Relaxed structures from a DFT study of gaseous AlH(NH3); name: amminehydridoaluminium

They can include metastable forms and fragments. An ion may have rearranged or come apart. Learned potentials proposed many of the starting structures.

The neutral form of AlH(NH3) (1 Al, 4 H and 1 N atoms, singlet), relaxed in ωB97X-D3(BJ):
6
pbc="F F F"
Al 0.185 1.713 0.164
H -0.1 1.09 1.688
N 0.005 -0.435 -0.418
H -0.909 -0.773 -0.131
H 0.693 -0.97 0.103
H 0.126 -0.624 -1.407

The cation of AlH(NH3) (1 Al, 4 H and 1 N atoms, charge +1, doublet), relaxed in ωB97X-D3(BJ):
6
pbc="F F F"
Al 0.164 1.476 0.229
H -0.087 1.383 1.785
N 0.006 -0.434 -0.424
H -0.91 -0.829 -0.197
H 0.689 -1.041 0.037
H 0.138 -0.555 -1.429
